Relaxed surfaces of GaCrMn2S4 (P-3m1)

Miller indices refer to the conventional cell with roughly a = 3.7 Å, c = 13.1 Å. A slab's termination, or an adsorbate's site, needn't be the most stable one. Unless it was free, the lattice is the bulk crystal's, which may come from another functional.

A (0001) slab (2 Cr, 2 Ga, 4 Mn and 8 S atoms), relaxed in r2SCAN:
16
Lattice="3.7083 0 0 0 6.3461 0 0 0 27.8418" pbc="T T F"
Ga 1.854 3.089 7.56
S 1.854 1.079 9.225
S 0 4.176 9.27
Mn 0 2.06 10.333
Mn 1.854 5.347 10.269
S 0 2.122 12.702
S 1.854 5.305 12.665
Cr 0 0.012 13.921
Cr 1.854 3.185 13.921
S 0 4.248 15.139
S 1.854 1.064 15.177
Mn 0 4.309 17.509
Mn 1.854 1.023 17.573
S 0 2.194 18.572
S 1.854 5.291 18.617
Ga 1.854 3.28 20.281
